Relaxed structures: Pmc21 InGaN2(100) [wurtzite (11-20)] on F-43m ZnS(110)

2 cells of InGaN2(100) on 3 of ZnS(110), with [001] along [001]; the film is strained by −1.5% and −2.6% in the plane and +1.8% along its normal. The learned potential PET-MAD placed the film on the substrate, for up to three pairs of terminations. DFT then relaxed up to 6 Å on each side of the interface, with the rest of the substrate held and the rest of the film rigid, and the same atoms of each slab alone.

The strained slab of Pmc21 InGaN2(100) [wurtzite (11-20)] alone (28 Ga, 28 In and 56 N atoms), relaxed in r2SCAN+rVV10:
112
Lattice="0 5.3705 0 -11.3925 0 0 0 0 35.84" pbc="T T F"
N -9.859 2.589 6.849
N -4.163 2.589 6.849
N -6.321 5.274 6.85
N -0.625 5.274 6.85
In -6.162 1.971 6.914
In -0.466 1.971 6.914
In -10.018 4.656 6.915
In -4.322 4.656 6.915
N -8.915 0.142 8.501
N -3.219 0.142 8.501
Ga -9.032 2.069 8.517
Ga -3.336 2.069 8.517
N -7.266 2.828 8.5
N -1.569 2.828 8.5
Ga -7.148 4.754 8.517
Ga -1.452 4.754 8.517
In -6.248 2.068 10.223
In -0.552 2.068 10.223
N -9.869 2.597 10.242
N -4.173 2.597 10.242
In -9.932 4.751 10.223
In -4.236 4.751 10.223
N -6.311 5.284 10.242
N -0.615 5.284 10.242
N -8.93 0.133 11.925
N -3.234 0.133 11.925
Ga -9.018 2.056 11.924
Ga -3.321 2.056 11.924
N -7.253 2.822 11.923
N -1.557 2.822 11.923
Ga -7.162 4.749 11.924
Ga -1.466 4.749 11.924
In -6.244 2.067 13.624
In -0.548 2.067 13.624
N -9.87 2.592 13.624
N -4.174 2.592 13.624
In -9.94 4.743 13.626
In -4.244 4.743 13.626
N -6.315 5.283 13.625
N -0.619 5.283 13.625
N -8.93 0.133 15.327
N -3.234 0.133 15.327
Ga -9.018 2.056 15.326
Ga -3.321 2.056 15.326
N -7.253 2.822 15.325
N -1.557 2.822 15.325
Ga -7.162 4.749 15.326
Ga -1.466 4.749 15.326
In -6.244 2.067 17.026
In -0.548 2.067 17.026
N -9.87 2.592 17.026
N -4.174 2.592 17.026
In -9.94 4.743 17.028
In -4.244 4.743 17.028
N -6.315 5.283 17.027
N -0.619 5.283 17.027
N -8.93 0.133 18.729
N -3.234 0.133 18.729
Ga -9.018 2.056 18.728
Ga -3.321 2.056 18.728
N -7.253 2.822 18.727
N -1.557 2.822 18.727
Ga -7.162 4.749 18.728
Ga -1.466 4.749 18.728
In -6.244 2.067 20.428
In -0.548 2.067 20.428
N -9.87 2.592 20.428
N -4.174 2.592 20.428
In -9.94 4.743 20.43
In -4.244 4.743 20.43
N -6.315 5.283 20.429
N -0.619 5.283 20.429
N -8.93 0.133 22.131
N -3.234 0.133 22.131
Ga -9.018 2.056 22.13
Ga -3.321 2.056 22.13
N -7.253 2.822 22.129
N -1.557 2.822 22.129
Ga -7.162 4.749 22.13
Ga -1.466 4.749 22.13
In -6.244 2.067 23.83
In -0.548 2.067 23.83
N -9.87 2.592 23.83
N -4.174 2.592 23.83
In -9.94 4.743 23.832
In -4.244 4.743 23.832
N -6.315 5.283 23.831
N -0.619 5.283 23.831
N -8.952 0.126 25.549
N -3.256 0.126 25.549
Ga -9.001 2.053 25.497
Ga -3.305 2.053 25.497
N -7.233 2.812 25.548
N -1.537 2.812 25.548
Ga -7.184 4.74 25.497
Ga -1.487 4.74 25.497
N -9.855 2.62 27.191
N -4.159 2.62 27.191
N -6.33 5.304 27.191
N -0.634 5.304 27.191
In -6.205 2.085 27.296
In -0.509 2.085 27.296
In -9.978 4.771 27.297
In -4.282 4.771 27.297
Ga -8.795 1.973 28.664
Ga -3.099 1.973 28.664
Ga -7.387 4.657 28.666
Ga -1.691 4.657 28.666
N -8.972 0.179 29.002
N -3.276 0.179 29.002
N -7.211 2.863 29
N -1.514 2.863 29

The interface (28 Ga, 28 In, 56 N, 30 S and 30 Zn atoms), relaxed in r2SCAN+rVV10:
172
Lattice="0 5.3705 0 -11.3925 0 0 0 0 56" pbc="T T F"
S -7.597 4.121 7.373
S -3.799 4.121 7.373
S -0.002 4.121 7.373
Zn -9.497 3.067 7.939
Zn -5.699 3.067 7.939
Zn -1.902 3.067 7.939
Zn -11.391 5.366 9.313
Zn -7.593 5.366 9.313
Zn -3.796 5.366 9.313
S -9.493 1.343 9.415
S -5.695 1.343 9.415
S -1.898 1.343 9.415
Zn -9.493 2.696 11.321
Zn -5.695 2.696 11.321
Zn -1.898 2.696 11.321
S -11.391 4.047 11.272
S -7.594 4.047 11.272
S -3.796 4.047 11.272
Zn -7.595 0 13.192
Zn -3.797 0 13.192
Zn 0 0 13.192
S -9.494 1.343 13.192
S -5.696 1.343 13.192
S -1.899 1.343 13.192
Zn -9.494 2.685 15.091
Zn -5.696 2.685 15.091
Zn -1.899 2.685 15.091
S -7.595 4.028 15.091
S -3.797 4.028 15.091
S 0 4.028 15.091
Zn -7.595 0 16.989
Zn -3.797 0 16.989
Zn 0 0 16.989
S -9.494 1.343 16.989
S -5.696 1.343 16.989
S -1.899 1.343 16.989
Zn -9.494 2.685 18.888
Zn -5.696 2.685 18.888
Zn -1.899 2.685 18.888
S -7.595 4.028 18.888
S -3.797 4.028 18.888
S 0 4.028 18.888
S -9.501 1.277 20.721
Zn -7.508 0.043 20.763
Zn -3.854 0.002 20.788
S -1.9 1.303 20.781
S -5.674 1.415 20.834
Zn -0.016 5.325 20.828
Zn -9.507 2.877 22.328
Zn -1.87 2.797 22.519
S -7.577 4.022 22.595
S -3.819 3.966 22.639
S -11.383 4.117 22.838
Zn -5.75 2.529 22.957
S -5.789 0.593 24.392
S -9.032 1.826 24.388
Zn -3.38 5.249 24.472
Zn -8.001 5.155 24.606
S -2.112 1.841 24.692
Zn -11.284 2.094 24.776
N -8.936 4.726 26.385
N -3.322 4.826 26.411
Ga -5.023 0.397 26.642
N -4.942 2.241 26.637
Ga -9.005 2.836 26.602
Ga -3.276 2.957 26.649
N -10.757 2.072 26.684
Ga -10.531 0.231 26.895
In -2.311 0.235 28.108
In -7.93 0.191 28.177
N -8.065 2.339 28.231
In -5.987 2.944 28.223
N -2.373 2.369 28.303
In -0.354 2.886 28.321
N -0.227 5.016 28.314
N -5.901 5.085 28.266
Ga -8.906 2.903 29.939
N -8.977 4.834 29.897
N -3.275 4.865 29.892
Ga -10.742 0.227 29.996
Ga -5.047 0.258 29.955
N -10.658 2.14 29.977
N -4.999 2.174 29.966
Ga -3.242 2.93 29.956
In -7.994 0.222 31.641
In -2.298 0.222 31.641
N -8.066 2.376 31.642
N -2.369 2.376 31.642
In -5.994 2.916 31.643
In -0.298 2.916 31.643
N -5.924 5.067 31.641
N -0.228 5.067 31.641
Ga -10.768 0.233 33.343
Ga -5.072 0.233 33.343
N -10.68 2.156 33.344
N -4.984 2.156 33.344
Ga -8.913 2.91 33.343
Ga -3.216 2.91 33.343
N -9.003 4.838 33.342
N -3.307 4.838 33.342
In -7.994 0.222 35.043
In -2.298 0.222 35.043
N -8.066 2.376 35.044
N -2.369 2.376 35.044
In -5.994 2.916 35.045
In -0.298 2.916 35.045
N -5.924 5.067 35.043
N -0.228 5.067 35.043
Ga -10.768 0.233 36.745
Ga -5.072 0.233 36.745
N -10.68 2.156 36.746
N -4.984 2.156 36.746
Ga -8.913 2.91 36.745
Ga -3.216 2.91 36.745
N -9.003 4.838 36.744
N -3.307 4.838 36.744
In -7.994 0.222 38.445
In -2.298 0.222 38.445
N -8.066 2.376 38.446
N -2.369 2.376 38.446
In -5.994 2.916 38.447
In -0.298 2.916 38.447
N -5.924 5.067 38.445
N -0.228 5.067 38.445
Ga -10.768 0.233 40.147
Ga -5.072 0.233 40.147
N -10.68 2.156 40.148
N -4.984 2.156 40.148
Ga -8.913 2.91 40.147
Ga -3.216 2.91 40.147
N -9.003 4.838 40.146
N -3.307 4.838 40.146
In -7.994 0.222 41.847
In -2.298 0.222 41.847
N -8.066 2.376 41.848
N -2.369 2.376 41.848
In -5.994 2.916 41.849
In -0.298 2.916 41.849
N -5.924 5.067 41.847
N -0.228 5.067 41.847
Ga -10.768 0.233 43.548
Ga -5.072 0.233 43.548
N -10.68 2.156 43.55
N -4.984 2.156 43.55
Ga -8.913 2.91 43.549
Ga -3.216 2.91 43.549
N -9.003 4.838 43.548
N -3.307 4.838 43.548
In -7.994 0.223 45.241
In -2.298 0.223 45.241
N -8.064 2.379 45.238
N -2.368 2.379 45.238
In -5.989 2.91 45.246
In -0.293 2.91 45.246
N -5.919 5.066 45.237
N -0.223 5.066 45.237
Ga -10.778 0.22 46.958
Ga -5.082 0.22 46.958
N -10.669 2.147 46.969
N -4.972 2.147 46.969
Ga -8.901 2.905 46.96
Ga -3.205 2.905 46.96
N -9.011 4.833 46.967
N -3.314 4.833 46.967
In -7.888 0.327 48.532
In -2.192 0.327 48.532
In -6.093 3.011 48.537
In -0.397 3.011 48.537
N -8.085 2.382 48.635
N -2.389 2.382 48.635
N -5.898 5.065 48.63
N -0.202 5.065 48.63

The strained slab of Pmc21 InGaN2(100) [wurtzite (11-20)] alone (28 Ga, 28 In and 56 N atoms), relaxed in r2SCAN+rVV10:
112
Lattice="0 5.3705 0 -11.3925 0 0 0 0 35.84" pbc="T T F"
N -10.719 2.122 6.84
N -5.023 2.122 6.84
N -8.962 4.807 6.839
N -3.266 4.807 6.84
Ga -10.544 0.329 7.176
Ga -4.848 0.329 7.176
Ga -9.136 3.014 7.176
Ga -3.44 3.014 7.176
In -7.953 0.207 8.542
In -2.257 0.207 8.542
In -6.031 2.892 8.543
In -0.334 2.893 8.543
N -8.077 2.352 8.652
N -2.381 2.352 8.652
N -5.907 5.038 8.652
N -0.211 5.038 8.652
Ga -10.746 0.237 10.34
Ga -5.05 0.237 10.34
N -10.702 2.165 10.294
N -5.006 2.165 10.294
Ga -8.934 2.92 10.341
Ga -3.238 2.92 10.341
N -8.98 4.848 10.291
N -3.284 4.848 10.291
In -7.992 0.22 12.008
In -2.295 0.22 12.008
N -8.063 2.374 12.009
N -2.367 2.374 12.009
In -5.992 2.914 12.011
In -0.296 2.914 12.011
N -5.922 5.065 12.008
N -0.225 5.065 12.008
Ga -10.765 0.231 13.71
Ga -5.069 0.231 13.71
N -10.678 2.154 13.711
N -4.981 2.154 13.711
Ga -8.91 2.908 13.71
Ga -3.214 2.908 13.71
N -9.001 4.836 13.709
N -3.304 4.836 13.709
In -7.992 0.22 15.41
In -2.295 0.22 15.41
N -8.063 2.374 15.411
N -2.367 2.374 15.411
In -5.992 2.914 15.412
In -0.296 2.914 15.412
N -5.922 5.065 15.41
N -0.225 5.065 15.41
Ga -10.765 0.231 17.112
Ga -5.069 0.231 17.112
N -10.678 2.154 17.113
N -4.981 2.154 17.113
Ga -8.91 2.908 17.112
Ga -3.214 2.908 17.112
N -9.001 4.836 17.111
N -3.304 4.836 17.111
In -7.992 0.22 18.812
In -2.295 0.22 18.812
N -8.063 2.374 18.813
N -2.367 2.374 18.813
In -5.992 2.914 18.814
In -0.296 2.914 18.814
N -5.922 5.065 18.812
N -0.225 5.065 18.812
Ga -10.765 0.231 20.514
Ga -5.069 0.231 20.514
N -10.678 2.154 20.515
N -4.981 2.154 20.515
Ga -8.91 2.908 20.514
Ga -3.214 2.908 20.514
N -9.001 4.836 20.513
N -3.304 4.836 20.513
In -7.992 0.22 22.214
In -2.295 0.22 22.214
N -8.063 2.374 22.215
N -2.367 2.374 22.215
In -5.992 2.914 22.216
In -0.296 2.914 22.216
N -5.922 5.065 22.214
N -0.225 5.065 22.214
Ga -10.765 0.231 23.916
Ga -5.069 0.231 23.916
N -10.678 2.154 23.917
N -4.981 2.154 23.917
Ga -8.91 2.908 23.916
Ga -3.214 2.908 23.916
N -9.001 4.836 23.915
N -3.304 4.836 23.915
In -7.991 0.221 25.608
In -2.295 0.221 25.608
N -8.061 2.377 25.605
N -2.365 2.377 25.605
In -5.986 2.908 25.613
In -0.29 2.908 25.613
N -5.917 5.064 25.604
N -0.22 5.064 25.604
Ga -10.775 0.218 27.325
Ga -5.079 0.218 27.325
N -10.666 2.145 27.336
N -4.97 2.145 27.336
Ga -8.898 2.903 27.327
Ga -3.202 2.903 27.327
N -9.008 4.831 27.334
N -3.312 4.831 27.334
In -7.885 0.325 28.899
In -2.189 0.325 28.899
In -6.09 3.009 28.904
In -0.394 3.009 28.904
N -8.083 2.38 29.002
N -2.386 2.38 29.002
N -5.896 5.063 28.997
N -0.199 5.063 28.997
